Relaxed structures: amorphous Sn44In37Zr19 oxide

A learned potential made each cell by melting and quenching, and DFT then relaxed it at 0 K.

A cell of the glass, with its volume free (In14O67Sn16Zr7), relaxed in r2SCAN+rVV10:
104
Lattice="10.9727 0 0 0 10.9727 0 0 0 10.9727" pbc="T T T"
Sn 5.583 0.859 0.05
In 7.119 3.998 0.124
O 9.585 8.311 0.212
Sn 9.032 10.241 0.244
Sn 10.308 2.949 0.42
O 8.283 5.748 0.684
In 1.803 5.809 0.78
In 2.895 9.485 0.815
O 9.091 1.18 0.965
Sn 2.199 1.973 1.075
O 1.194 3.83 1.214
O 4.844 10.418 1.193
O 10.715 6.242 1.352
O 4.922 6.741 1.461
O 10.662 10.134 1.563
O 1.738 7.852 1.734
Sn 5.898 8.746 1.678
O 6.44 1.632 1.773
O 5.864 4.213 1.844
O 9.038 3.538 1.866
O 7.686 9.967 1.928
O 2.315 0.086 2.059
Sn 10.741 8.215 2.125
O 0.578 1.993 2.53
Sn 9.206 5.432 2.541
Sn 8.062 0.907 2.694
O 3.171 2.643 2.678
O 3.965 8.786 2.668
O 2.428 5.492 2.836
In 5.151 2.593 3.103
Sn 5.706 5.754 3.127
Sn 0.525 0.121 3.199
O 6.608 7.659 3.16
O 9.347 7.405 3.304
Zr 1.403 3.735 3.547
Sn 2.721 7.358 3.617
O 0.66 9.169 3.829
In 3.56 10.56 3.788
O 9.603 0.35 3.857
O 10.726 5.04 3.895
O 7.663 5.421 3.872
O 5.219 0.679 4.201
O 7.749 1.975 4.517
O 5.496 4.035 4.534
O 4.423 6.59 4.48
O 1.836 0.372 4.832
Zr 7.848 8.039 4.752
O 7.409 9.947 4.961
O 0.06 2.621 5.102
O 1.411 6.991 5.113
O 3.234 8.897 5.072
O 2.603 3.542 5.157
In 7.489 3.952 5.46
Sn 9.514 1.457 5.59
Zr 10.694 6.15 5.692
Sn 6.099 0.16 5.982
O 9.465 7.777 6.01
O 6.616 7.15 6.113
In 1.417 9.508 6.065
O 9.205 4.8 6.26
In 1.655 2.091 6.377
In 4.4 3.963 6.365
Zr 4.38 7.604 6.415
O 10.376 10.901 6.498
O 5.169 1.747 6.82
O 5.255 9.533 6.877
O 8.546 2.428 7.097
O 6.368 4.539 7.107
O 3.654 5.795 7.101
O 0.491 5.225 7.369
O 2.793 8.345 7.47
In 9.282 9.41 7.527
O 2.215 0.419 7.585
O 7.413 10.798 7.566
O 0.322 8.92 7.824
O 2.998 3.199 7.864
O 0.2 2.374 7.965
Sn 6.996 6.245 7.987
Zr 9.9 3.935 8.081
O 5.312 7.421 8.419
In 3.872 1.428 8.517
In 2.231 5.096 8.487
O 7.92 8.179 8.523
O 8.771 5.661 8.726
Zr 6.177 9.348 8.814
In 0.589 0.505 8.942
In 7.917 1.379 8.9
Sn 1.779 8.399 9.121
O 4.882 10.83 9.344
O 9.619 10.819 9.326
O 8.871 2.984 9.848
O 6.243 5.401 9.768
O 6.286 2.37 9.932
O 0.876 6.795 9.858
O 10.73 4.551 10.067
O 1.593 10.044 10.199
O 3.256 5.312 10.298
Zr 9.733 6.424 10.342
O 7.235 10.706 10.288
Sn 4.833 6.641 10.405
O 3.39 8.067 10.352
O 0.719 1.66 10.713
O 6.12 8.299 10.71
O 3.697 1.738 10.76

A cell of the glass, with its volume free (In12O64Sn16Zr7), relaxed in r2SCAN+rVV10:
99
Lattice="10.7734 0 0 0 10.7734 0 0 0 10.7734" pbc="T T T"
In 5.995 9.957 0.047
Zr 9.526 2.723 0.288
O 0.884 10.257 0.302
O 3.833 9.674 0.357
Zr 2.426 0.894 0.546
O 2.79 4.373 0.507
O 10.306 7.626 0.563
Zr 9.791 9.965 0.587
O 5.769 4.403 0.745
O 5.247 7.058 0.657
O 2.748 7.058 0.758
O 10.495 4.498 0.906
O 4.283 1.56 1.213
O 7.402 8.813 1.322
O 9.528 0.998 1.5
Sn 7.052 6.86 1.483
In 6.283 2.55 1.592
Zr 4.152 5.559 1.587
O 6.499 0.398 1.83
Sn 3.004 8.574 2.045
Zr 1.383 4.012 2.053
O 1.511 2.003 2.174
O 8.386 3.237 2.289
Sn 10.308 7.19 2.504
O 2.674 10.576 2.462
O 8.581 6.143 2.576
O 9.67 9.244 2.673
Zr 4.719 0.273 2.9
O 0.924 5.782 2.865
O 5.984 5.867 2.907
O 4.806 9.004 2.946
O 3.276 4.241 3.024
O 1.275 8.369 3.131
In 7.624 9.843 3.196
O 3.479 6.865 3.259
Sn 9.482 2.096 3.6
O 6.001 3.014 3.816
O 3.853 1.7 3.94
In 7.494 4.669 3.912
Sn 1.933 1.169 4.01
O 0.216 3.41 4.008
O 0.026 0.634 4.135
O 8.131 0.796 4.15
In 5.23 7.32 4.299
O 7.186 8.148 4.322
O 10.274 7.269 4.522
In 1.828 6.628 4.556
Sn 0.19 9.411 4.598
O 5.819 10.758 4.694
Zr 4.017 3.601 4.857
O 2.113 10.195 5.05
O 8.339 3.106 5.203
Sn 6.781 1.724 5.409
O 5.189 5.263 5.359
O 2.263 2.444 5.535
Sn 8.602 7.565 5.644
O 2.492 5.011 5.655
O 8.005 5.679 5.72
O 9.467 9.349 5.868
Sn 0.895 3.787 6.074
O 1.414 8.054 6.079
O 4.57 7.986 6.187
O 5.058 2.412 6.377
In 5.861 9.626 6.564
O 10.628 5.391 6.686
O 7.251 0.412 6.933
Sn 2.374 9.706 7.014
O 10.336 2.637 7.082
O 7.293 8.159 7.065
In 8.808 4.239 7.183
In 5.184 6.196 7.177
O 4.126 10.626 7.231
O 0.846 0.07 7.474
In 0.777 7.037 7.785
O 7.329 2.906 7.918
O 1.926 3.328 7.948
Sn 4.405 1.644 8.189
O 6.822 5.827 8.35
Sn 0.72 1.699 8.535
O 9.581 7.209 8.6
O 2.221 8.461 8.56
O 3.759 6.091 8.679
Sn 7.754 1.073 8.772
O 4.544 3.488 8.998
Sn 7.617 7.764 8.99
O 5.728 8.561 9.177
O 5.826 0.735 9.322
O 2.787 1.141 9.277
Sn 2.737 4.498 9.305
O 9.149 4.242 9.436
O 1.075 5.725 9.375
O 9.632 1.22 9.46
In 6.6 4.135 9.566
In 3.771 7.893 9.841
O 8.149 9.799 9.761
Sn 9.999 5.912 10.22
O 0.839 2.337 10.489
O 7.972 6.449 10.549
O 7.516 2.379 10.571

A cell of the glass, with its volume free (In14O67Sn16Zr7), relaxed in r2SCAN+rVV10:
104
Lattice="10.9937 0 0 0 10.9937 0 0 0 10.9937" pbc="T T T"
O 5.569 3.137 0.048
In 1.32 4.387 0.213
Sn 10.36 8.094 0.31
O 9.079 9.692 0.256
O 6.856 0.588 0.439
O 6.24 8.881 0.367
Sn 2.005 10.078 0.408
Sn 4.528 4.805 0.516
In 4.722 1.265 0.651
Sn 9.38 4.817 0.713
O 3.545 6.576 1.049
O 2.999 3.416 1.149
O 0.451 6.305 1.215
In 10.549 1.613 1.273
In 7.149 7.253 1.33
O 8.035 3.209 1.534
O 3.688 10.665 1.456
O 10.836 3.616 1.579
O 1.023 0.243 1.779
O 2.209 8.789 1.934
In 7.865 10.663 2.038
O 10.656 8.683 2.229
O 8.571 5.848 2.256
Sn 1.979 6.842 2.444
O 5.145 4.602 2.515
O 5.088 1.875 2.568
O 8.063 8.744 2.779
O 9.627 0.599 2.852
O 5.894 7.14 2.951
In 3.464 3.071 3.165
Zr 6.767 3.382 3.207
Sn 3.494 9.63 3.348
In 9.663 7.235 3.449
Sn 0.142 10.28 3.439
O 7.264 1.266 3.534
O 2.62 5.128 3.507
O 5.485 9.898 3.698
O 3.334 7.649 3.83
O 0.655 6.833 4.044
Zr 4.666 6.101 4.104
O 3.492 0.442 4.395
O 8.442 3.656 4.392
In 6.857 8.333 4.421
Zr 5.618 0.803 4.52
O 1.714 9.529 4.588
O 0.533 0.882 4.657
In 9.924 2.225 4.701
O 5.146 2.789 4.719
O 2.262 2.85 4.836
O 6.294 4.982 4.818
O 10.131 9.12 4.855
O 8.444 6.85 5.049
Sn 1.631 4.696 5.402
O 5.286 7.594 5.613
O 10.808 3.849 5.68
O 8.912 0.772 5.849
Sn 0.937 7.979 5.77
Sn 2.21 1.036 5.869
Sn 8.029 5.107 5.9
O 3.596 5.347 5.905
O 7.461 9.23 6.258
O 6.095 0.875 6.53
In 5.179 3.826 6.482
O 0.712 6.147 6.519
Sn 9.299 9.891 6.578
O 7.259 3.459 6.872
O 3.557 2.058 7.113
O 3.281 10.51 7.163
O 2.344 7.977 7.303
O 10.943 8.991 7.327
O 0.949 0.55 7.443
Sn 7.921 1.656 7.379
O 6.583 6.035 7.372
Zr 6.001 8.052 7.43
O 1.838 4.247 7.612
O 9.031 5.533 7.633
O 9.706 2.576 7.93
In 10.757 4.497 7.947
In 3.173 6.024 7.932
Zr 4.805 0.483 8.125
Zr 1.777 9.655 8.34
O 4.588 4.243 8.352
O 8.94 10.914 8.355
O 5.82 9.85 8.592
O 4.569 7.337 8.701
O 7.618 7.976 8.818
Sn 2.997 3.073 8.854
Sn 10.768 1.291 9.001
O 6.738 1.585 8.986
Zr 7.619 5.987 9.098
O 3.867 1.396 9.713
O 1.197 2.622 9.73
O 3.266 9.573 9.889
In 7.52 9.881 9.883
O 0.854 10.901 9.927
O 2.975 4.907 10.019
O 8.119 4.263 10.141
O 10.68 4.934 10.051
O 1.014 8.462 10.323
O 9.438 1.655 10.555
Sn 7.454 2.447 10.691
In 4.516 7.984 10.666
O 6.004 6.084 10.816
O 8.875 6.794 10.866

A cell of the glass, with its volume free (In14O67Sn16Zr7), relaxed in r2SCAN+rVV10:
104
Lattice="10.9676 0 0 0 10.9676 0 0 0 10.9676" pbc="T T T"
O 2.712 2.038 0.044
O 7.423 7.087 0.005
Sn 8.315 8.822 0.338
O 1.428 10.38 0.275
O 5.467 2.082 0.381
O 5.307 5.654 0.447
O 8.108 4.314 0.483
O 1.656 7.899 0.483
Sn 0.878 6.053 0.757
O 10.909 2.135 0.9
Zr 3.695 4.001 0.904
O 9.961 9.923 0.975
Sn 3.111 0.29 1.139
O 8.026 1.426 1.337
O 2.827 5.779 1.545
Sn 9.244 3.068 1.646
In 4.097 7.434 1.579
Sn 6.789 5.248 1.793
O 10.61 4.626 1.966
Zr 0.864 9.186 2.072
O 3.258 9.286 2.066
O 10.934 7.26 2.185
O 7.655 9.252 2.211
O 2.578 3.083 2.395
O 5.164 4.011 2.434
O 4.355 0.67 2.644
In 5.964 1.989 2.63
O 8.233 6.402 2.588
O 1.701 0.229 2.696
O 7.701 3.723 2.922
O 5.767 6.938 3.023
In 8.726 0.001 3.077
In 0.892 2.093 3.096
O 9.821 2.024 3.397
Sn 10.055 5.93 3.448
O 10.455 9.892 3.543
Sn 7.567 8.004 3.753
O 1.772 8.518 4.04
O 7.26 1.183 4.066
In 3.151 10.318 4.075
In 3.409 3.494 4.253
O 3.516 5.49 4.391
O 0.801 5.6 4.42
O 9.269 7.317 4.712
O 4.959 2.298 4.84
In 8.303 2.859 4.797
O 8.029 9.697 4.772
O 9.415 4.614 5.003
In 5.329 6.05 5.014
O 1.621 2.778 5.061
Zr 2.088 6.874 5.298
O 4.722 10.318 5.376
In 0.182 9.523 5.457
O 6.654 7.619 5.642
O 1.698 10.879 5.584
O 3.969 7.512 5.829
O 6.807 4.839 5.914
In 0.291 4.338 6.14
Zr 5.363 1.141 6.401
In 8.48 6.177 6.361
O 0.711 7.795 6.528
O 10.559 2.43 6.61
O 7.641 2.284 6.74
O 2.107 5.21 6.748
Sn 5.158 8.795 6.672
Sn 8.259 9.609 6.734
In 1.595 1.477 6.894
O 9.749 10.858 6.905
O 6.504 10.367 7.074
O 9.03 7.94 7.339
O 3.62 0.973 7.431
O 4.923 2.995 7.534
O 10.09 5.548 7.617
Sn 6.602 3.894 7.73
Sn 9.371 1.809 8.055
O 3.946 9.313 8.176
O 4.678 5.916 8.281
O 6.352 8.289 8.447
O 2.157 2.959 8.461
Zr 10.796 7.484 8.486
Zr 2.846 5.087 8.602
O 7.365 5.576 8.553
O 0.808 9.291 8.772
O 5.847 0.873 8.911
O 0.464 1.029 8.958
O 1.864 6.793 8.978
O 7.662 2.936 9.191
Zr 4.038 1.941 9.279
O 10.194 3.297 9.305
Sn 5.43 9.843 9.483
O 8.893 0.612 9.582
O 9.458 8.844 9.648
In 9.036 4.955 9.682
Sn 5.905 6.685 9.665
In 2.573 8.726 9.717
O 4.152 3.899 9.869
Sn 10.695 10.45 10.053
Sn 0.913 2.664 10.161
O 10.431 6.353 10.282
O 3.873 10.843 10.296
Sn 7.154 1.36 10.468
O 1.696 4.516 10.615
O 4.61 8.135 10.567
O 6.905 10.216 10.773

A cell of the glass, with its volume free (In14O67Sn16Zr7), relaxed in r2SCAN+rVV10:
104
Lattice="10.9269 0 0 0 10.9269 0 0 0 10.9269" pbc="T T T"
In 6.022 0.236 0.188
Zr 3.209 2.314 0.225
Sn 1.005 5.694 0.267
O 4.804 3.762 0.388
O 5.241 6.374 0.603
Sn 9.165 4.319 0.723
O 0.079 7.405 0.701
O 8.208 0.235 0.853
In 7.055 7.535 0.919
O 10.804 10.306 1.239
In 9.888 1.341 1.357
O 2.586 6.272 1.447
In 1.961 10.306 1.431
O 8.724 8.637 1.487
O 3.456 0.74 1.68
O 0.084 4.509 1.704
O 2.625 3.381 1.871
O 8.173 5.672 1.896
In 4.211 4.987 2.035
O 8.61 2.943 2.106
O 6.067 0.996 2.202
O 6.111 8.908 2.22
Sn 10.572 8.47 2.322
In 7.756 10.255 2.727
O 0.402 1.632 2.784
O 1.581 8.809 2.803
Sn 1.121 3.488 3.286
O 5.306 3.659 3.274
Zr 7.094 2.622 3.408
O 4.44 6.727 3.408
Sn 4.444 0.857 3.456
In 2.358 6.946 3.496
Sn 8.911 5.619 3.773
O 10.14 7.196 3.805
O 9.696 9.682 3.874
O 8.353 1.074 4.005
O 4.158 9.9 4
O 2.413 4.853 4.123
Sn 5.582 8.244 4.06
O 10.473 4.48 4.299
O 7.355 7.083 4.319
O 3.13 2.031 4.391
In 10.563 0.673 4.541
O 7.721 4.147 4.683
O 7.089 9.625 4.684
O 5.909 1.42 4.811
In 4.13 3.901 5.006
O 0.691 2.566 5.241
O 1.881 7.789 5.27
Zr 8.859 8.308 5.31
O 1.467 10.919 5.379
In 2.985 9.547 5.757
O 5.319 5.355 5.92
O 9.037 6.161 5.92
O 4.706 8.261 5.907
Sn 7.347 0.39 5.977
O 9.444 0.69 6.298
Sn 2.179 1.688 6.318
Sn 7.243 5.315 6.313
In 10.682 4.15 6.389
O 10.538 8.589 6.622
O 3.889 2.9 6.808
O 8.217 9.534 6.886
O 2.849 5.979 7.091
Sn 1.204 7.327 7.058
O 6.958 2.053 7.185
O 3.396 0.314 7.313
Sn 4.701 6.799 7.267
O 6.814 7.11 7.287
O 6.021 10.586 7.499
O 1.486 3.36 7.581
O 0.048 5.86 7.682
Sn 10.093 10.309 7.711
O 2.325 8.82 7.754
O 0.903 0.824 7.922
O 9.91 3.002 7.966
O 7.836 4.58 8.045
Sn 5.001 1.375 8.153
Zr 6.804 8.881 8.444
Zr 2.917 4.436 8.56
O 4.889 5.205 8.663
In 9.088 6.283 8.767
Zr 8.14 2.406 8.866
O 4.853 8.023 8.868
O 8.925 0.411 9.045
O 8.807 8.351 9.028
Zr 2.288 10.39 9.11
Sn 0.48 2.392 9.209
O 3.783 2.707 9.206
O 0.244 9.71 9.32
O 6.364 1.662 9.648
O 2.303 6.18 9.685
O 4.155 0.339 9.929
O 7.429 6.39 10.134
O 1.698 3.755 10.241
Sn 6.069 4.917 10.223
O 10.183 5.239 10.199
O 6.696 9.315 10.42
O 1.587 1.099 10.487
O 7.62 3.687 10.508
O 9.915 2.524 10.588
In 3.692 7.463 10.591
In 9.377 9.671 10.581
O 2.653 9.198 10.753

A cell of the glass, with its volume free (In12O64Sn16Zr7), relaxed in r2SCAN+rVV10:
99
Lattice="10.8234 0 0 0 10.8234 0 0 0 10.8234" pbc="T T T"
In 9.114 1.736 0.012
O 0.154 0.536 0.52
O 2.528 2.415 0.535
O 10.786 3.043 0.463
Sn 4.759 6.172 0.465
Sn 7.852 6.794 0.543
O 5.927 9.571 0.785
O 5.153 1.603 1.05
O 7.772 2.856 1.2
In 9.749 9.782 1.246
O 5.108 4.349 1.309
In 1.223 6.735 1.527
O 0.945 8.806 1.464
Sn 4.301 10.59 1.491
In 9.485 4.14 1.735
O 6.051 7.037 1.748
O 8.499 8.275 1.846
O 3.289 6.432 1.904
Zr 1.026 1.845 2.016
O 8.111 5.554 2.117
O 2.465 0.326 2.209
O 8.288 0.327 2.348
Sn 6.647 1.77 2.506
O 0.193 5.304 2.479
In 7.024 9.32 2.94
O 10.149 2.479 3.037
In 6.301 5.183 2.967
O 5.652 0.089 3.065
O 3.729 9.103 3.105
O 1.968 3.166 3.243
Sn 1.645 9.565 3.226
O 0.048 10.812 3.223
O 5.461 3.223 3.705
O 1.632 7.519 3.726
Sn 3.601 7.159 3.781
Sn 9.277 0.923 4.151
O 7.643 2.123 4.279
In 0.714 4.767 4.378
O 3.673 0.932 4.504
Zr 3.447 2.807 4.506
O 5.083 6.04 4.483
O 8.297 10.002 4.731
O 7.604 5.064 4.801
O 5.794 8.797 4.805
O 10.668 6.652 5.237
O 1.943 9.851 5.211
O 2.638 4.802 5.255
Sn 4.141 10.021 5.315
Zr 6.603 3.488 5.567
O 10.037 4.12 5.643
O 3.539 7.892 5.745
O 10.133 1.284 6.028
O 2.007 2.441 6.145
Sn 8.979 6.011 6.052
O 5.788 0.307 6.247
O 7.576 7.453 6.305
In 1.241 7.871 6.299
Sn 7.085 9.516 6.251
O 4.637 3.065 6.368
Zr 5.449 6.77 6.488
In 1.217 0.434 6.658
O 10.787 9.444 6.94
O 7.613 2.619 6.972
O 3.413 0.01 7.213
Sn 9.634 2.869 7.182
Zr 2.593 4.088 7.191
O 6.426 5.039 7.166
O 5.546 8.527 7.542
O 3.96 5.818 7.551
Sn 4.844 1.5 7.723
O 1.406 5.84 7.654
O 8.96 4.849 7.781
O 9.918 7.069 7.835
O 7.983 10.032 7.968
O 0.536 3.629 8.289
O 2.159 8.431 8.391
Sn 9.557 8.899 8.421
O 0.832 0.574 8.716
O 3.261 2.605 8.691
In 4.016 9.394 8.744
Zr 7.228 4.215 8.862
Sn 10.55 5.543 8.998
Sn 2.753 6.579 9.035
O 5.45 0.129 9.112
O 5.759 2.835 9.134
O 8.843 2.777 9.112
In 1.292 2.283 9.717
O 7.812 8.062 9.765
Sn 6.889 9.831 9.863
O 4.152 7.623 10.05
O 3.533 4.983 10.115
O 10.435 8.769 10.148
O 6.514 5.634 10.178
In 1.314 9.886 10.188
O 1.142 6.272 10.285
O 9.225 5.457 10.514
O 8.508 10.682 10.49
O 3.273 10.255 10.567
Zr 4.303 3.097 10.71
